Relaxed structures: amorphous SiO2/HfO2 with an oxide layer of 50% Ba and 50% Cs

Each slab has the added oxide between SiO2 below and HfO2 above. Learned potentials melted, quenched and relaxed it. DFT then relaxed only its middle, for up to 12 steps.

A slab (Ba4Cs4Hf24O102Si24), relaxed in r2SCAN:
158
Lattice="10.5 0 0 0 10.5 0 0 0 30" pbc="T T F"
O 8.546 9.016 5.086
O 9.991 1.163 5.283
O 8.214 6.169 5.316
O 1.482 3.083 5.712
O 9.409 3.753 5.729
Si 7.879 7.685 5.85
Si 9.007 10.452 5.838
O 6.736 4.058 5.912
O 2.165 5.665 5.995
O 6.249 7.796 6.005
O 7.59 0.715 6.054
Si 10.462 2.546 6.072
Si 8.198 4.75 6.159
O 4.088 3.887 6.332
O 3.49 7.952 6.298
Si 2.477 4.132 6.48
O 5.176 10.099 6.521
Si 4.969 8.501 6.743
Si 2.273 7.023 6.893
O 0.841 7.789 6.942
Si 5.566 3.624 6.96
Si 6.334 0.602 7.073
O 9.816 9.944 7.163
O 5.664 2.043 7.273
O 8.616 7.689 7.287
O 10.492 2.224 7.655
Si 10.016 8.405 7.664
O 8.33 4.993 7.776
O 2.137 4.033 8.064
O 4.992 8.235 8.332
O 6.987 0.029 8.438
O 5.89 4.426 8.359
O 2.608 6.528 8.418
Si 7.31 4.896 9.04
Si 10.442 1.918 9.213
O 10.324 8.428 9.232
O 8.848 1.908 9.412
O 7.12 6.421 9.544
Si 2.368 3.436 9.575
O 0.493 0.457 9.687
Si 7.753 0.752 9.673
O 3.286 2.13 9.887
Si 4.603 8.55 9.934
O 0.825 3.032 10.011
Si 2.457 6.266 10.022
Si 10.164 9.683 10.242
O 7.823 4.064 10.278
O 3.021 4.745 10.323
O 4.151 10.082 10.33
O 8.597 10.079 10.381
O 6.611 1.525 10.457
O 3.427 7.504 10.53
O 1.041 6.196 10.877
O 5.857 8.157 10.93
Si 7.043 7.057 11.017
Si 3.596 1.016 11.104
O 8.456 7.651 11.473
O 0.137 9.134 11.681
Si 7.808 4.441 11.849
Si 6.391 1.748 12.043
O 2.398 0.738 12.095
O 4.766 1.72 12.082
O 6.822 5.768 12.05
O 9.36 4.763 12.21
Si 0.345 5.559 12.304
O 7.046 3.189 12.549
Si 9.556 8.211 12.521
O 7.119 0.529 12.734
O 1.345 4.654 13.124
O 10.43 6.961 13.093
Cs 2.726 8.711 13.256
O 8.919 9.108 13.639
Ba 4.03 4.824 13.891
Ba 0.836 2.017 14.052
Si 7.911 10.416 14.063
O 8.979 1.035 14.507
O 6.798 9.701 14.924
O 5.171 3.543 15.355
Cs 8.83 3.756 16.056
Cs 4.751 0.917 16.162
O 4.044 5.844 16.222
O 1.636 2.167 16.429
Ba 5.628 7.97 16.556
Cs 9.534 9.647 16.756
Hf 5.243 4.389 17.112
O 6.806 5.739 17.163
O 6.525 2.805 17.541
O 6.525 9.843 17.74
Ba 2.063 6.087 18.169
Hf 1.753 2.356 18.376
O 3.648 3.796 18.496
O 0.689 4.024 18.532
O 0.593 0.624 18.681
O 0.691 8.157 18.703
O 3.452 8.301 18.745
O 3.208 0.788 18.87
O 8.624 4.256 18.946
O 8.579 7.797 18.887
Hf 7.511 6.016 19.115
O 8.277 0.824 19.169
Hf 7.333 2.65 19.312
Hf 1.877 9.624 19.308
O 6.094 7.475 19.447
Hf 7.234 9.372 19.424
O 6.062 4.663 19.552
O 5.69 2.295 20.368
Hf 4.374 4.117 20.438
Hf 10.127 4.218 20.384
Hf 10.005 7.76 20.445
Hf 4.439 7.94 20.432
Hf 4.354 0.836 20.536
Hf 9.884 0.822 20.501
O 0.609 2.436 20.475
O 0.541 6.027 20.453
O 5.64 9.748 20.558
O 3.646 6.027 20.744
O 0.568 9.584 20.823
O 8.489 6.098 20.932
O 3.233 2.539 21.005
O 8.613 2.612 21.001
O 8.589 9.499 21
O 3.164 9.566 20.985
O 4.471 0.795 22.61
O 9.723 0.797 22.619
O 4.47 4.299 22.612
O 9.72 4.3 22.619
O 4.472 7.798 22.61
O 9.723 7.796 22.618
O 1.944 0.802 22.81
O 7.196 0.804 22.81
O 1.942 4.302 22.807
O 7.195 4.303 22.81
O 1.945 7.801 22.809
O 7.196 7.803 22.812
Hf 3.058 2.553 23.095
Hf 8.31 2.553 23.102
Hf 3.059 6.052 23.095
Hf 8.31 6.053 23.104
Hf 3.06 9.552 23.096
Hf 8.311 9.553 23.103
Hf 0.475 0.801 24.202
Hf 5.723 0.801 24.195
Hf 0.475 4.301 24.201
Hf 5.723 4.301 24.196
Hf 0.475 7.801 24.201
Hf 5.723 7.802 24.197
O 1.621 2.553 24.623
O 4.428 2.55 24.566
O 6.869 2.552 24.623
O 9.68 2.553 24.575
O 1.623 6.051 24.622
O 4.43 6.053 24.567
O 6.87 6.051 24.624
O 9.681 6.053 24.577
O 4.43 9.55 24.568
O 9.681 9.549 24.576
O 1.622 9.553 24.622
O 6.87 9.554 24.623

A slab (Ba4Cs4Hf24O102Si24), relaxed in r2SCAN:
158
Lattice="10.5 0 0 0 10.5 0 0 0 30" pbc="T T F"
O 1.194 2.421 5.097
O 9.444 0.815 5.456
O 3.773 2.955 5.522
O 1.853 4.984 5.479
O 1.628 7.661 5.574
O 5.391 8.342 5.731
Si 2.246 3.444 5.814
O 3.962 6.274 5.801
O 7.312 9.922 5.755
O 5.031 0.62 5.871
Si 0.433 1.247 5.918
O 1.341 10.381 5.875
O 9.752 8.802 6.045
Si 2.404 6.354 6.169
O 6.418 5.698 6.302
Si 0.856 8.887 6.313
Si 5.823 9.786 6.344
Si 8.786 10.09 6.308
Si 4.861 2.137 6.429
O 6.269 3.005 6.441
Si 5.295 6.881 6.444
Si 6.443 4.4 7.294
O 0.125 1.775 7.422
O 2.088 3.343 7.413
O 2.34 6.485 7.799
O 1.108 8.76 7.91
O 8.699 10.322 7.923
O 4.353 1.982 7.98
O 5.27 7.155 8.046
O 5.719 9.681 7.973
O 5.158 4.375 8.289
O 7.704 4.504 8.325
Si 0.986 2.712 8.402
Si 1.553 7.498 8.812
Si 5.941 8.342 8.902
O 0.121 3.906 9.049
Si 4.471 3.155 9.069
O 7.564 8.322 9.146
O 0.325 6.612 9.387
Si 8.353 9.725 9.392
O 1.573 1.733 9.519
O 3.194 3.798 9.75
O 7.252 0.326 10.05
Si 7.753 4.521 9.982
O 2.454 8.07 9.989
Si 0.131 5.165 10.07
O 5.372 2.344 10.236
Si 6.844 1.792 10.325
O 5.255 8.403 10.334
O 7.95 2.895 10.365
O 9.537 9.611 10.435
O 6.384 5.071 10.597
O 9.088 5.2 10.6
O 2.746 0.039 11.075
Si 1.751 1.322 11.066
O 1.319 4.936 11.178
Si 2.727 4.089 11.277
Si 2.431 8.948 11.359
O 0.354 0.946 11.737
O 2.385 2.607 11.867
O 3.962 4.804 11.986
Si 5.217 8.28 12.001
O 0.954 8.881 12.009
Si 10.179 9.954 11.959
Si 5.613 5.159 12.114
O 3.568 8.35 12.312
O 5.624 6.746 12.415
O 6.023 9.345 12.779
O 6.375 4.215 13.082
O 9.255 9.883 13.192
Cs 8.75 7.036 13.422
Cs 4.316 0.984 13.713
Cs 2.439 6.274 14.882
O 6.504 1.472 15.219
Ba 7.377 4.106 15.603
O 9.893 5.495 15.751
Ba 8.95 0.073 15.881
O 8.683 8.133 16.043
O 5.292 5.581 16.307
Ba 5.92 8.073 16.369
O 4.001 10.471 16.678
Hf 5.577 1.357 16.911
O 4.472 3.145 16.912
Cs 1.383 3.163 16.991
O 2.245 7.862 17.114
O 0.814 0.233 17.209
Hf 9.53 6.763 17.171
Si 4.597 4.685 17.457
O 6.796 10.208 17.468
O 7.184 2.571 17.556
O 7.746 6.215 17.809
Hf 2.426 9.83 17.788
O 3.139 5.289 17.852
O 0.362 5.346 18.66
O 0.054 7.895 18.673
Hf 1.916 6.733 18.805
O 5.513 4.682 18.904
O 5.389 1.296 19.095
O 5.598 8.09 19.062
O 2.711 0.595 19.416
Hf 6.691 10.046 19.436
Hf 7.034 2.755 19.5
O 2.749 8.559 19.518
Hf 7.112 6.675 19.625
O 8.515 3.939 19.752
O 8.031 8.586 19.792
O 7.915 1.015 19.924
Ba 0.042 1.247 19.855
O 3.176 3.138 20.367
O 3.238 6.27 20.37
Hf 10.087 4.846 20.544
Hf 4.038 1.381 20.583
Hf 4.28 8.05 20.629
Hf 9.906 8.148 20.608
Hf 4.335 4.636 20.674
O 8.634 6.391 20.787
O 0.675 6.595 21.049
O 5.277 9.947 20.995
O 5.709 3.025 21.1
O 0.521 3.245 21.134
O 5.689 6.432 21.103
O 0.398 9.747 21.13
O 9.712 1.239 22.75
O 9.71 4.74 22.748
O 4.46 8.238 22.749
O 9.711 8.241 22.748
O 4.462 1.237 22.751
O 4.46 4.74 22.75
O 1.74 1.231 22.946
O 6.989 1.233 22.947
O 1.739 4.73 22.945
O 6.99 4.731 22.948
O 1.739 8.232 22.945
O 6.989 8.232 22.945
Hf 0.627 2.981 23.234
Hf 5.877 2.983 23.235
Hf 0.627 6.482 23.232
Hf 5.877 6.482 23.234
Hf 0.626 9.982 23.234
Hf 5.876 9.981 23.233
Hf 3.212 1.231 24.336
Hf 8.463 1.232 24.335
Hf 3.211 4.731 24.335
Hf 8.463 4.732 24.334
Hf 3.212 8.23 24.334
Hf 8.462 8.231 24.334
O 4.507 2.986 24.706
O 9.758 2.987 24.704
O 4.507 6.486 24.707
O 9.758 6.487 24.704
O 4.508 9.983 24.706
O 9.758 9.986 24.707
O 2.066 2.98 24.76
O 7.317 2.981 24.762
O 2.067 6.48 24.758
O 7.318 6.481 24.759
O 2.067 9.981 24.76
O 7.317 9.982 24.758

A slab (Ba4Cs4Hf24O102Si24), relaxed in r2SCAN:
158
Lattice="10.5 0 0 0 10.5 0 0 0 30" pbc="T T F"
O 4.05 3.231 5.163
O 6.595 4.036 5.236
O 1.349 4.02 5.416
O 7.47 6.649 5.426
O 6.12 1.372 5.573
O 3.249 5.728 5.646
O 5.039 7.69 5.581
Si 5.555 2.891 5.748
O 9.084 4.483 5.834
O 6.96 9.418 5.783
Si 2.902 4.169 5.896
Si 7.578 5.099 6
Si 6.583 7.89 6.062
O 8.576 0.774 6.254
Si 0.034 3.964 6.4
Si 3.808 7.034 6.41
Si 7.029 0.372 6.509
O 2.605 8.134 6.52
O 0.008 2.388 6.788
O 0.534 10.145 6.752
Si 9.966 0.881 7.064
O 5.448 2.96 7.354
Si 1.488 8.949 7.406
O 2.979 3.756 7.487
O 6.995 5.216 7.535
O 0.316 5.029 7.592
O 6.71 7.757 7.687
O 4.504 6.445 7.784
O 0.514 7.755 7.962
O 6.599 0.377 8.133
Si 4.164 3.02 8.311
Si 6.077 6.374 8.254
O 2.411 9.719 8.491
O 9.461 0.794 8.594
Si 0.559 6.25 8.602
O 3.743 1.508 8.72
Si 2.622 0.544 9.399
O 9.629 5.904 9.406
O 1.298 1.456 9.526
O 4.692 3.857 9.598
Si 6.339 0.487 9.722
O 7.601 3.987 9.703
O 1.712 6.23 9.73
Si 10.209 1.607 9.818
O 6.103 6.011 9.821
O 10.01 3.221 9.892
Si 9.057 4.529 10.112
Si 6.11 4.382 10.233
O 6.234 1.829 10.476
O 6.279 9.645 10.501
O 3.072 0.094 10.869
Cs 8.622 8.184 10.941
O 9.74 0.819 11.119
Si 2.01 6.489 11.358
O 2.558 8.029 11.531
O 8.965 5.034 11.644
O 6.084 4.274 11.836
O 2.896 5.356 12.008
Si 2.599 9.576 12.102
O 0.553 6.51 12.161
O 1.046 9.975 12.444
Si 10.184 0.354 12.65
Si 9.924 5.578 12.835
Ba 3.01 3.016 12.925
O 8.235 2.943 13.045
Ba 6.337 10.206 13.105
Si 6.783 3.657 13.158
O 3.613 9.838 13.29
O 8.963 10.148 13.331
O 0.157 1.768 13.364
O 0.013 4.278 13.616
O 8.996 6.43 13.827
O 5.701 2.708 13.893
O 6.619 7.676 13.861
Si 9.618 2.893 13.987
O 6.803 4.939 14.247
Cs 3.755 7.145 14.395
Si 7.493 6.549 14.553
O 3.505 3.558 15.39
O 9.277 2.787 15.501
Hf 5.463 3.915 15.717
O 7.673 6.481 16.126
O 4.703 5.416 16.728
Ba 9.64 4.881 16.91
Hf 2.757 4.677 17.029
O 1.562 6.198 17.049
Cs 3.27 10.416 17.046
O 6.213 2.914 17.135
Cs 9.632 10.121 17.133
O 1.357 3.351 17.481
Ba 6.407 6.628 18.518
O 8.078 4.415 18.895
O 5.054 8.909 18.869
O 2.864 4.86 19.049
O 2.556 8.275 18.998
O 7.873 1.164 19.109
Hf 6.683 2.892 19.125
O 7.763 8.755 19.069
O 2.376 1.432 19.226
Hf 1.441 6.705 19.157
O 10.205 7.549 19.203
O 5.24 1.419 19.44
Hf 1.471 3.169 19.504
O 0.265 4.995 19.695
Hf 6.356 10.155 19.673
O 5.398 4.162 19.882
O 10.149 10.084 20.372
O 10.294 2.697 20.467
Hf 9.023 8.403 20.542
Hf 9.026 4.646 20.648
Hf 3.801 8.438 20.576
Hf 3.636 1.131 20.743
O 4.956 6.758 20.701
Hf 9.092 1.139 20.758
Hf 3.966 5.08 20.811
O 8.189 6.47 21.047
O 7.741 3.012 21.134
O 2.376 6.571 21.09
O 5.019 10.037 21.149
O 2.769 3.126 21.164
O 2.522 10.039 21.228
O 7.702 10.063 21.261
O 3.713 1.3 22.84
O 8.962 1.301 22.833
O 3.711 4.796 22.84
O 8.96 4.798 22.835
O 3.708 8.294 22.834
O 8.958 8.296 22.828
O 1.183 1.299 23.034
O 6.43 1.296 23.03
O 1.181 4.797 23.034
O 6.43 4.795 23.033
O 1.177 8.297 23.023
O 6.428 8.296 23.023
Hf 2.297 3.049 23.324
Hf 7.546 3.046 23.317
Hf 2.294 6.549 23.318
Hf 7.544 6.546 23.312
Hf 2.294 10.046 23.316
Hf 7.544 10.046 23.31
Hf 4.959 1.294 24.425
Hf 10.208 1.296 24.421
Hf 4.958 4.795 24.425
Hf 10.206 4.797 24.423
Hf 4.957 8.294 24.418
Hf 10.205 8.296 24.415
O 0.851 3.047 24.848
O 3.66 3.049 24.804
O 6.103 3.043 24.844
O 8.909 3.049 24.795
O 0.85 6.55 24.842
O 3.659 6.55 24.795
O 6.102 6.547 24.84
O 8.907 6.552 24.791
O 0.852 10.044 24.84
O 3.66 10.045 24.79
O 6.104 10.042 24.84
O 8.909 10.047 24.785

A slab (Ba4Cs4Hf24O102Si24), relaxed in r2SCAN:
158
Lattice="10.5 0 0 0 10.5 0 0 0 30" pbc="T T F"
O 5.556 5.339 5.222
O 2.915 6.08 5.249
O 4.749 7.971 5.343
O 3.831 10.454 5.261
O 6.627 9.704 5.365
O 1.243 9.675 5.496
Si 4.431 6.442 5.727
O 7.293 3.114 5.774
O 9.223 9.119 5.764
Si 5.069 9.499 5.801
O 1.045 4.351 5.883
O 0.517 7.113 5.881
Si 2.395 0.167 6.059
O 1.891 1.73 6.114
Si 1.555 5.878 6.138
O 9.864 2.401 6.185
Si 6.113 4.17 6.22
Si 0.204 8.68 6.272
Si 7.862 9.688 6.442
Si 0.844 2.901 6.619
O 4.822 3.277 6.693
Si 8.362 2.306 6.751
O 8.015 0.734 6.931
O 4.457 6.346 7.341
O 5.171 9.845 7.4
O 2.683 10.059 7.546
O 6.718 4.893 7.559
O 1.917 5.953 7.719
O 7.599 8.615 7.657
O 0.293 8.938 7.88
O 8.348 3.036 8.222
O 0.941 3.118 8.232
Si 4.509 2.993 8.272
Si 3.371 5.82 8.404
Si 4.021 10.445 8.382
O 3.85 1.557 8.471
Cs 9.669 5.939 8.589
Si 7.117 3.914 8.803
O 3.652 4.265 8.822
O 0.472 0.765 9.142
O 5.864 2.993 9.103
Si 6.906 8.724 9.194
O 5.486 7.924 9.361
Si 0.319 9.672 9.36
Si 0.822 2.259 9.65
O 3.919 9.861 9.825
O 6.699 10.199 9.808
O 3.584 6.457 9.882
O 7.867 7.654 9.962
O 7.785 4.337 10.216
O 1.546 9.054 10.192
O 9.558 9.424 10.317
O 2.196 2.309 10.523
O 10.09 2.937 10.484
O 7.634 1.7 10.662
Si 4.681 7.426 10.678
Si 8.504 3.004 10.976
Si 2.869 9.473 10.982
O 4.873 1.445 11.092
Si 9.012 8.037 11.063
Si 6.374 0.656 11.292
O 10.112 6.952 11.282
Si 3.344 1.74 11.646
O 3.547 8.174 11.633
O 5.779 7.056 11.835
O 2.721 0.21 11.996
O 5.868 9.664 12.06
Cs 1.581 5.161 12.166
O 8.154 8.411 12.409
O 8.448 3.312 12.558
Si 6.511 8.323 12.737
O 6.748 1.239 12.874
O 3.333 2.615 12.952
Si 8.075 1.961 13.507
O 9.396 1.076 13.566
Cs 5.645 4.55 13.773
O 6.389 8.094 14.293
Ba 9.694 9.447 14.559
Ba 4.231 0.496 14.662
O 7.643 2.572 14.92
O 1.539 9.393 15.424
Cs 0.081 2.639 15.794
O 6.227 0.173 16.135
O 5.015 2.806 16.106
Hf 6.673 1.996 16.638
Ba 7.023 8.548 16.867
O 9.061 10.463 16.974
Hf 2.075 9.152 17.223
O 3.398 0.106 17.328
O 3.187 7.545 17.342
O 8.186 3.082 17.487
Ba 3.736 3.488 18.251
O 0.526 9.127 18.604
O 5.676 1.675 18.702
O 0.203 1.911 18.825
O 10.289 4.978 18.796
Hf 9.492 0.09 18.853
O 5.043 5.613 18.873
O 5.428 8.746 18.912
Hf 4.321 0.104 19.145
Hf 9.148 3.366 19.128
Hf 3.927 7.266 19.181
O 8.087 9.348 19.452
O 2.985 9.131 19.761
O 3.005 1.349 19.882
O 8.323 1.492 19.89
O 2.179 6.752 19.993
O 2.136 3.841 20.209
O 7.504 3.895 20.157
O 7.492 6.839 20.318
Hf 0.802 5.323 20.442
Hf 1.296 2.042 20.546
Hf 6.515 2.032 20.537
Hf 6.199 5.368 20.522
Hf 1.141 8.656 20.52
Hf 6.68 8.593 20.558
O 0.235 0.025 20.893
O 5.521 0.118 20.926
O 5.165 3.549 21.024
O 5.018 7.153 21.044
O 10.252 3.527 21.058
O 10.408 7.155 21.055
O 1.117 1.84 22.66
O 6.367 1.84 22.658
O 1.118 5.34 22.662
O 6.368 5.342 22.66
O 1.121 8.835 22.665
O 6.369 8.838 22.661
O 3.841 1.848 22.854
O 9.09 1.839 22.852
O 9.091 5.343 22.856
O 3.839 5.351 22.856
O 3.841 8.846 22.855
O 9.092 8.84 22.855
Hf 4.956 0.096 23.141
Hf 10.206 0.091 23.143
Hf 4.955 3.599 23.142
Hf 10.206 3.591 23.142
Hf 4.958 7.097 23.144
Hf 10.21 7.092 23.147
Hf 2.37 1.847 24.244
Hf 7.618 1.839 24.242
Hf 2.37 5.347 24.248
Hf 7.621 5.341 24.245
Hf 2.373 8.844 24.249
Hf 7.622 8.84 24.245
O 1.075 0.096 24.617
O 6.323 0.094 24.616
O 1.074 3.597 24.618
O 6.324 3.595 24.616
O 1.079 7.091 24.623
O 6.329 7.092 24.618
O 3.516 0.098 24.666
O 8.766 0.09 24.667
O 3.517 3.598 24.668
O 8.765 3.589 24.666
O 3.522 7.099 24.675
O 8.77 7.092 24.673

A slab (Ba4Cs4Hf24O102Si24), relaxed in r2SCAN:
158
Lattice="10.5 0 0 0 10.5 0 0 0 30" pbc="T T F"
O 7.792 6.409 5.223
O 9.318 0.576 5.336
O 5.131 6.697 5.331
O 4.4 3.028 5.413
O 6.5 4.325 5.376
O 0.735 9.336 5.36
O 9.634 3.344 5.507
O 1.735 3.892 5.598
O 2.828 7.731 5.62
O 7.236 1.981 5.661
O 10.344 5.91 5.714
Si 6.416 5.857 5.797
Si 8.843 1.992 5.997
Si 5.953 2.95 5.978
O 9.013 8.357 5.976
Si 0.259 4.372 6.117
Si 9.833 9.723 6.073
Si 9.035 6.769 6.178
Si 2.049 9.017 6.218
Si 3.193 3.701 6.326
O 2.794 10.474 6.325
Si 3.943 6.858 6.433
O 3.531 5.275 6.807
O 3.059 2.506 7.448
O 6.294 5.914 7.427
O 9.304 1.963 7.565
O 5.747 2.725 7.567
Si 2.815 0.906 7.678
O 0.318 4.396 7.744
O 4.352 7.884 7.67
O 1.593 8.544 7.7
O 9.842 10.011 7.673
O 8.743 6.346 7.751
Si 10.226 0.905 8.399
O 1.346 0.961 8.369
Si 7.461 5.685 8.529
O 3.918 0.04 8.563
O 7.516 4.09 8.846
Si 4.351 9.002 8.872
Si 6.366 2.84 9.076
O 1.653 6.314 9.146
Si 0.643 5.005 9.212
Si 1.692 7.94 9.174
O 6.858 1.283 9.458
O 5.79 9.21 9.527
O 3.148 8.36 9.845
O 8.339 9.47 9.797
O 9.824 1.167 9.937
O 5.215 3.365 10.033
O 1.496 3.886 10.021
O 7.377 6.408 9.982
O 0.455 8.541 9.978
O 9.889 5.549 10.111
Si 6.93 10.273 10.167
Si 9.598 9.039 10.709
Si 8.677 6.212 10.969
Ba 4.133 5.169 11.139
Si 1.15 3.278 11.539
O 9.137 7.677 11.546
Si 10.089 1.375 11.579
O 10.034 3.15 11.593
O 6.755 10.298 11.735
O 1.278 1.612 11.768
O 10.041 10.111 11.826
Cs 4.293 1.246 12.067
O 6.836 3.005 12.257
O 8.29 5.382 12.274
O 2.063 4.132 12.524
O 8.973 1.436 12.884
Si 7.111 4.49 12.992
O 5.785 5.324 13.162
Si 7.645 2.2 13.449
Cs 1.127 6.844 13.498
Ba 8.21 9.5 13.758
O 7.919 3.683 14.236
O 6.89 1.188 14.415
Cs 0.272 2.741 15.034
O 10.287 10.41 15.165
O 9.796 7.831 15.65
Si 10.252 9.343 16.322
Cs 4.45 6.916 16.398
O 1.557 5.803 16.475
Ba 6.172 1.197 16.909
Hf 0.006 6.64 17.115
O 1.155 8.905 17.101
O 5.042 9.639 17.406
O 9.094 9.605 17.437
O 9.59 5.012 17.742
Ba 1.86 3.872 18.358
O 4.087 2.539 18.867
O 10.136 2.587 18.948
O 3.917 5.296 18.892
O 7.006 2.728 18.994
O 6.947 5.265 19.03
O 0.028 7.532 18.959
O 7.054 0.033 19.051
O 3.531 7.911 19.052
O 7.016 8.028 19.136
Hf 1.759 9.01 19.103
Hf 8.649 3.994 19.227
Hf 5.263 9.265 19.286
Hf 8.695 9.345 19.408
Hf 5.357 4.094 19.525
O 3.024 10.467 19.469
O 0.238 10.233 19.642
Hf 3.634 1.504 20.544
O 1.714 5.47 20.454
Hf 3.557 6.531 20.535
Hf 7.005 1.375 20.613
Hf 10.376 1.489 20.588
O 8.945 5.442 20.599
Hf 7.031 6.65 20.591
O 5.263 0.255 20.744
Hf 0.11 6.576 20.738
O 8.688 0.268 20.893
O 1.763 2.329 20.939
O 5.303 5.447 21.022
O 5.263 7.94 21.039
O 1.725 8.041 21.014
O 5.319 2.776 21.122
O 8.702 2.8 21.068
O 8.801 7.982 21.05
O 0.019 1.582 22.738
O 3.516 1.583 22.738
O 7.017 1.584 22.74
O 0.019 6.834 22.73
O 3.519 6.835 22.73
O 7.02 6.835 22.732
O 0.019 4.109 22.928
O 3.516 4.109 22.925
O 7.018 4.111 22.928
O 0.018 9.361 22.928
O 3.524 9.362 22.927
O 7.022 9.364 22.924
Hf 1.767 2.992 23.22
Hf 5.266 2.995 23.218
Hf 8.767 2.994 23.219
Hf 1.771 8.246 23.211
Hf 5.272 8.246 23.211
Hf 8.769 8.246 23.214
Hf 0.019 0.329 24.322
Hf 3.521 0.33 24.321
Hf 7.021 0.33 24.322
Hf 0.02 5.582 24.316
Hf 3.518 5.582 24.314
Hf 7.019 5.583 24.316
O 1.767 1.623 24.696
O 5.264 1.627 24.694
O 8.771 1.625 24.694
O 1.769 4.433 24.745
O 5.267 4.437 24.74
O 8.768 4.435 24.743
O 1.768 6.875 24.683
O 5.269 6.878 24.685
O 8.772 6.876 24.688
O 1.772 9.68 24.741
O 5.274 9.683 24.743
O 8.767 9.681 24.746

A slab (Ba4Cs4Hf24O102Si24), relaxed in r2SCAN:
158
Lattice="10.5 0 0 0 10.5 0 0 0 30" pbc="T T F"
O 3.676 7.601 5.192
O 3.082 10.198 5.325
O 5.307 5.463 5.407
O 2.122 2.226 5.488
O 2.661 4.949 5.482
O 0.123 4.007 5.683
O 5.762 9.239 5.698
Si 3.829 6.07 5.789
O 0.396 0.261 5.916
O 7.866 4.524 5.94
O 7.292 7.121 5.932
Si 4.127 9.036 5.87
O 8.884 2.026 6.041
Si 1.704 3.715 6.045
O 8.358 9.813 5.995
Si 1.979 0.696 6.064
Si 6.698 5.622 6.287
Si 9.169 3.607 6.365
Si 7.172 8.71 6.364
Si 9.377 0.523 6.494
O 3.804 6.419 7.371
O 4.008 9.13 7.487
O 1.901 3.538 7.647
O 2.336 0.606 7.659
O 6.119 5.39 7.839
O 9.402 3.874 7.951
O 7.287 8.563 7.998
O 9.405 0.626 8.12
O 8.967 6.445 8.234
Si 3.455 10.267 8.483
Si 4.685 5.792 8.562
Si 9.754 5.168 8.855
O 0.86 5.498 8.908
Si 8.414 7.812 8.909
O 4.608 0.813 9.005
Si 2.046 4.371 9.03
O 3.66 4.665 9.074
O 9.707 8.757 9.147
Si 9.604 10.346 9.521
O 2.825 9.482 9.739
O 4.911 6.797 9.792
O 7.672 7.451 10.291
O 0.363 0.385 10.358
O 9.291 4.887 10.379
Si 4.909 1.313 10.527
O 1.868 3.776 10.541
O 8.32 10.416 10.545
O 4.126 2.683 10.748
O 6.415 1.733 10.909
Si 3.211 9.499 11.304
Si 4.5 6.69 11.352
O 4.442 0.052 11.479
Si 3.198 3.754 11.504
O 3.728 5.32 11.678
O 3.611 7.986 11.777
Si 7.388 7.272 11.854
Si 0.61 0.336 11.999
Si 9.083 4.706 11.998
Si 8.341 10.127 12.146
O 8.009 3.469 12.16
O 5.867 6.812 12.202
O 1.938 9.878 12.194
Si 6.965 2.269 12.352
O 8.335 6.141 12.475
O 7.556 8.748 12.548
O 9.877 9.862 12.58
O 0.622 1.686 12.738
O 10.319 4.609 12.947
O 7.684 0.887 12.968
O 3.15 3.243 13.02
O 5.794 2.762 13.342
Cs 0.897 7.24 13.415
Si 4.298 2.6 14.106
O 4.016 1.062 14.366
Cs 5.097 9.073 14.577
Ba 1.006 3.153 14.674
O 4.091 3.471 15.417
Cs 8.14 6.035 16.063
Ba 7.962 0.706 16.183
O 0.881 7.206 16.187
Cs 4.238 6.187 16.428
O 10.403 1.539 16.626
O 7.262 8.802 16.822
Ba 3.546 1.083 16.949
O 0.228 4.456 16.901
O 3.389 9.043 17.095
O 8.04 2.712 17.567
Ba 0.351 9.419 17.6
Hf 0.787 6.188 17.761
Hf 10.127 2.922 18.021
O 9.662 6.962 18.611
O 1.942 2.687 18.702
O 2.477 5.316 18.659
O 5.284 7.67 18.725
O 5.369 10.274 18.748
O 8.581 10.294 18.652
O 5.203 2.42 18.76
Hf 6.941 8.945 18.755
O 2.192 0.022 18.907
O 5.444 4.932 18.855
O 8.888 4.446 19.044
Hf 7.014 3.551 19.125
O 1.742 7.727 19.097
Hf 3.577 8.9 19.066
Hf 3.633 3.659 19.3
O 10.277 2.044 19.863
O 7.38 7.375 20.08
Hf 1.726 1.208 20.343
Hf 8.941 6.003 20.276
Hf 5.549 6.384 20.32
Hf 8.86 0.669 20.427
Hf 5.332 0.985 20.399
O 7.245 2.082 20.401
Hf 2.196 6.326 20.482
O 3.566 2.208 20.692
O 3.816 7.468 20.69
O 7.142 4.924 20.844
O 0.32 5.413 20.805
O 7.071 10.085 20.839
O 3.713 4.916 20.893
O 3.794 10.154 20.867
O 0.169 10.264 20.893
O 1.946 0.883 22.521
O 5.446 0.886 22.515
O 8.937 0.885 22.518
O 1.948 6.135 22.526
O 5.45 6.138 22.527
O 8.939 6.136 22.529
O 1.95 3.606 22.714
O 5.447 3.609 22.72
O 8.945 3.61 22.717
O 1.949 8.856 22.717
O 5.452 8.856 22.72
O 8.948 8.856 22.717
Hf 0.198 4.723 23.006
Hf 3.699 4.723 23.008
Hf 7.196 4.726 23.011
Hf 0.198 9.971 23.002
Hf 3.701 9.97 23.001
Hf 7.198 9.972 23.001
Hf 1.948 2.134 24.104
Hf 5.447 2.132 24.104
Hf 8.944 2.135 24.103
Hf 1.949 7.386 24.109
Hf 5.45 7.385 24.114
Hf 8.947 7.386 24.113
O 0.191 0.838 24.474
O 3.7 0.836 24.474
O 7.193 0.839 24.475
O 0.199 3.279 24.526
O 3.696 3.278 24.533
O 7.196 3.281 24.533
O 0.199 6.089 24.481
O 3.699 6.088 24.483
O 7.196 6.089 24.491
O 0.199 8.532 24.532
O 3.699 8.531 24.531
O 7.201 8.534 24.536
